Relaxed surfaces of Sc2BiSe (P-6m2)

Miller indices refer to the conventional cell with roughly a = 4.0 Å, c = 6.8 Å. A slab's termination, or an adsorbate's site, needn't be the most stable one. Unless it was free, the lattice is the bulk crystal's, which may come from another functional.

A (10-10) slab (4 Bi, 8 Sc and 4 Se atoms), relaxed in r2SCAN+rVV10 with the first 6 atoms held:
16
Lattice="4.0267 0 0 0 6.7955 0 0 0 27.6865" pbc="T T F"
Sc 0 1.789 12.1
Sc 0 5.007 12.1
Bi 2.013 0 13.262
Se 0 3.398 14.424
Sc 2.013 1.789 15.587
Sc 2.013 5.007 15.587
Se 0 3.398 7.673
Sc 2.013 1.899 8.77
Sc 2.013 4.897 8.77
Bi 0 0 9.683
Se 2.013 3.398 11.02
Bi 0 0 16.708
Se 2.013 3.398 18.005
Sc 0 1.631 19.07
Sc 0 5.164 19.07
Bi 2.013 0 20.504

A (11-24) slab (8 Bi, 16 Sc and 8 Se atoms), relaxed in r2SCAN+rVV10:
32
Lattice="6.9745 0 0 0 10.5374 0 0 0 24.1259" pbc="T T F"
Bi 5.911 5.979 7.218
Se 1.011 0.627 7.538
Sc 0.143 3.264 7.618
Sc 6.815 8.602 7.876
Bi 2.524 4.412 8.576
Sc 3.271 1.509 8.82
Se 4.601 9.609 8.917
Sc 3.707 7.002 9.029
Bi 5.707 2.855 10.018
Sc 6.939 0.167 10.068
Sc 0.068 5.56 10.065
Se 1.207 8.102 10.126
Bi 2.305 1.305 11.437
Sc 3.455 9.098 11.437
Sc 3.457 4.044 11.46
Se 4.671 6.552 11.493
Se 1.183 5.057 12.632
Sc 6.943 2.51 12.689
Sc 6.944 7.565 12.666
Bi 5.792 10.303 12.689
Se 4.694 3.507 14
Sc 3.452 0.904 14.057
Sc 3.555 6.049 14.061
Bi 2.219 8.753 14.108
Sc 0.22 4.607 15.097
Se 1.113 1.999 15.209
Sc 6.758 10.099 15.305
Bi 6.011 7.197 15.55
Sc 3.328 3.006 16.25
Sc 3.63 8.344 16.508
Se 4.498 0.444 16.588
Bi 2.424 5.63 16.908

A (10-11) slab (10 Bi, 20 Sc and 10 Se atoms), relaxed in r2SCAN+rVV10 with the first 22 atoms held:
40
Lattice="7.8989 0 0 -2.0527 7.7874 0 0 0 30.4128" pbc="T T F"
Se -0.156 2.041 11.886
Se -1.182 5.935 11.886
Sc 5.332 3.488 12.186
Sc 4.306 7.381 12.186
Bi 3.793 1 12.403
Bi 2.767 4.894 12.403
Sc 1.228 0.324 13.655
Sc 0.202 4.218 13.655
Se 5.69 3.582 14.989
Se 4.664 7.476 14.989
Sc 4.306 1.135 15.288
Sc 3.279 5.029 15.288
Bi 1.741 2.541 15.506
Bi 0.714 6.435 15.506
Sc 7.075 1.865 16.758
Sc 6.048 5.759 16.758
Se 4.664 1.229 18.091
Se 3.637 5.123 18.091
Sc 2.253 2.676 18.391
Sc 1.227 6.57 18.391
Bi 0.714 0.188 18.608
Bi -0.312 4.082 18.608
Sc 4.077 1.067 8.012
Se 1.737 0.473 8.902
Se 0.732 4.344 8.931
Bi 4.733 3.497 9.092
Bi 3.86 7.126 9.08
Sc 7.301 2.006 9.265
Sc -1.489 5.786 9.276
Sc 2.203 2.708 10.563
Sc 1.252 6.534 10.551
Sc 5.07 3.356 20.004
Sc 3.991 7.357 19.987
Se 2.594 2.791 21.136
Se 1.528 6.629 21.134
Sc 1.195 0.413 21.393
Sc 0.17 4.123 21.38
Bi 6.531 1.695 22.044
Bi 5.621 5.665 22.008
Sc 3.002 4.978 22.496

A (10-12) slab (6 Bi, 12 Sc and 6 Se atoms), relaxed in r2SCAN+rVV10 with the first 8 atoms held:
24
Lattice="4.0267 0 0 0 9.7377 0 0 0 27.8791" pbc="T T F"
Bi 2.013 3.91 12.317
Sc 2.013 0.996 12.659
Sc 0 5.99 12.787
Se 2.013 7.946 13.128
Bi 0 1.412 14.751
Sc 0 8.236 15.092
Sc 2.013 3.493 15.221
Se 0 5.448 15.562
Bi 2.013 8.819 7.229
Sc 0 1.1 8.037
Sc 2.013 5.951 7.973
Se 2.013 3.15 8.238
Bi 0 6.42 9.902
Sc 0 3.462 10.216
Sc 2.013 8.537 10.289
Se 0 0.7 10.715
Bi 2.013 8.595 17.167
Sc 0 0.968 17.617
Sc 2.013 5.705 17.688
Se 2.013 2.925 17.94
Sc 0 3.256 19.685
Bi 0 6.126 20.008
Sc 2.013 8.436 19.982
Se 0 0.562 20.335

A (20-21) slab (14 Bi, 28 Sc and 14 Se atoms), relaxed in r2SCAN+rVV10 with the first 18 atoms held:
56
Lattice="8.0534 0 0 2.0134 14.0312 0 0 0 26.7224" pbc="T T F"
Sc 2.013 7.448 11.717
Sc 6.04 7.448 11.717
Bi 4.027 5.427 12.398
Bi 8.053 5.427 12.398
Sc 2.013 10.565 12.517
Sc 6.04 10.565 12.517
Se 2.013 1.847 12.68
Se 6.04 1.847 12.68
Sc 0 -0.001 13.406
Sc 4.027 -0.001 13.406
Bi 4.027 12.009 14.087
Bi 8.053 12.009 14.087
Sc 4.027 3.116 14.206
Sc 8.053 3.116 14.206
Se 2.013 8.429 14.369
Se 6.04 8.429 14.369
Sc 4.027 6.581 15.095
Sc 8.053 6.581 15.095
Se 2.003 10.069 7.842
Se 6.052 10.082 7.845
Sc 8.055 4.767 8.044
Sc 4.032 8.398 8.543
Sc 8.051 8.292 8.551
Bi 2.167 6.242 8.838
Bi 5.889 6.238 8.838
Sc 8.066 11.243 9.256
Sc 4.013 11.289 9.253
Se 8.055 2.597 9.429
Se 4.025 2.619 9.456
Sc 2.083 0.909 10.198
Sc 5.969 0.92 10.199
Bi 2.004 12.919 10.599
Bi 6.049 12.86 10.631
Sc 2.053 3.963 10.854
Sc 6.001 3.969 10.853
Se 4.027 9.283 11.082
Se 8.053 9.258 11.08
Bi 2.013 4.572 15.736
Bi 6.04 4.551 15.688
Sc 3.958 9.742 16.014
Sc 8.122 9.741 16.008
Se 4.025 0.972 16.13
Se 8.057 1.009 16.099
Sc 3.946 13.105 16.692
Sc 8.137 13.105 16.69
Sc 2.02 2.397 17.608
Sc 6.033 2.404 17.601
Se 4.05 7.458 17.714
Se 8.033 7.458 17.713
Bi 6.042 11.258 17.724
Bi 2.014 11.165 17.781
Sc 6.041 5.534 18.366
Sc 2.013 5.58 18.429
Sc 6.042 8.727 18.793
Bi 4.015 3.635 19.408
Bi 8.065 3.627 19.402

A (20-23) slab (16 Bi, 32 Sc and 16 Se atoms), relaxed in r2SCAN+rVV10 with the first 24 atoms held:
64
Lattice="8.0534 0 0 2.0134 17.1511 0 0 0 25.9535" pbc="T T F"
Sc 2.013 14.314 11.014
Sc 6.04 14.314 11.014
Se 4.027 16.298 11.074
Se 8.053 16.298 11.074
Sc 4.027 9.352 11.595
Sc 8.053 9.352 11.595
Bi 4.027 2.549 12.225
Bi 8.053 2.549 12.225
Sc 2.013 4.675 12.395
Sc 6.04 4.675 12.395
Se 4.027 6.659 12.456
Se 8.053 6.659 12.456
Sc 2.013 16.865 12.977
Sc 6.04 16.865 12.977
Bi 2.013 10.061 13.607
Bi 6.04 10.061 13.607
Sc 4.027 12.187 13.777
Sc 8.053 12.187 13.777
Se 2.013 14.171 13.837
Se 6.04 14.171 13.837
Sc 2.013 7.225 14.358
Sc 6.04 7.225 14.358
Bi 2.013 0.422 14.989
Bi 6.04 0.422 14.989
Bi 6.04 14.084 7.869
Bi 2.013 14.164 7.89
Sc 8.053 3.569 8.022
Se 4.027 0.976 8.42
Se 8.054 1.018 8.385
Sc 4.098 16.217 8.407
Sc 7.981 16.218 8.406
Sc 6.04 11.429 9.045
Sc 2.014 11.476 9.021
Bi 2.159 4.741 9.26
Bi 5.896 4.741 9.264
Se 2.001 8.78 9.682
Se 6.054 8.762 9.682
Sc 8.056 6.763 9.779
Sc 4.025 6.857 9.802
Sc 2.066 1.795 10.194
Sc 5.988 1.799 10.194
Bi 4.026 12.206 10.864
Bi 8.055 12.206 10.864
Sc 4.028 2.553 15.099
Sc 8.052 2.566 15.101
Se 2.014 4.522 15.139
Se 6.039 4.525 15.14
Sc 3.942 14.773 15.892
Sc 8.135 14.772 15.889
Sc 2.016 10.087 16.42
Sc 6.035 10.062 16.411
Se 8.038 12.039 16.55
Se 4.04 12.04 16.554
Bi 4.01 7.888 16.682
Bi 8.068 7.909 16.675
Sc 4.026 5.047 16.832
Sc 8.054 5.082 16.811
Sc 1.942 0.671 17.79
Sc 6.11 0.672 17.791
Se 4.025 2.533 17.867
Se 8.054 2.591 17.876
Sc 6.041 12.849 18.027
Bi 6.04 15.607 18.047
Bi 2.012 15.565 18.056

A (11-22) slab (7 Bi, 14 Sc and 7 Se atoms), relaxed in r2SCAN+rVV10:
28
Lattice="6.9745 0 0 0 7.8989 0 0 0 27.1161" pbc="T T F"
Sc 0.339 4.087 7.84
Bi 2.461 5.873 8.062
Se 1.169 1.752 8.473
Sc 3.337 3.126 9.367
Sc 0.104 7.311 9.403
Bi 5.694 4.794 9.991
Se 4.693 0.816 10.128
Sc 6.932 2.19 10.949
Sc 3.399 6.367 10.916
Bi 2.264 3.802 11.886
Se 1.131 7.713 11.858
Sc 3.487 1.192 12.616
Sc 6.88 5.339 12.719
Bi 5.769 2.767 13.558
Se 4.581 6.717 13.558
Sc 6.88 0.195 14.397
Sc 3.487 4.342 14.5
Bi 2.264 1.732 15.23
Se 1.131 5.72 15.258
Sc 6.932 3.344 16.167
Sc 3.399 7.066 16.2
Se 4.693 4.718 16.988
Bi 5.694 0.74 17.125
Sc 3.337 2.408 17.749
Sc 0.104 6.122 17.714
Se 1.169 3.782 18.643
Bi 2.461 7.56 19.054
Sc 0.339 1.447 19.276

A (30-31) slab (9 Bi, 18 Sc and 9 Se atoms), relaxed in r2SCAN+rVV10 with the first 15 atoms held:
36
Lattice="4.0267 0 0 2.0134 20.6825 0 0 0 25.7848" pbc="T T F"
Se 2.013 2.369 10.887
Sc 2.013 17.744 11.159
Bi 4.027 12.612 11.46
Sc 4.027 0.587 11.762
Se 2.013 9.067 12.033
Sc 4.027 3.759 12.304
Bi 4.027 19.311 12.606
Sc 4.027 7.285 12.908
Se 2.013 15.766 13.179
Sc 4.027 10.457 13.45
Bi 2.013 5.326 13.752
Sc 4.027 13.983 14.053
Se 4.027 1.781 14.325
Sc 4.027 17.156 14.596
Bi 2.013 12.024 14.898
Se 4.027 2.925 7.619
Sc 4.027 18.07 8.117
Sc 2.013 1.27 8.442
Se 4.027 9.661 8.763
Sc 2.013 4.232 8.956
Bi 2.013 19.888 8.962
Sc 2.013 7.984 9.591
Se 4.027 16.23 9.897
Sc 2.013 10.943 10.112
Bi 4.027 5.943 10.206
Sc 2.013 14.6 10.779
Sc 4.027 20.545 15.156
Se 4.027 8.475 15.594
Sc 2.013 3.303 15.753
Bi 2.013 18.684 16.194
Sc 2.013 6.547 16.338
Se 4.027 15.073 16.496
Sc 2.013 10.063 16.945
Sc 2.013 13.463 17.368
Bi 4.027 4.669 17.452
Bi 4.027 11.537 18.555
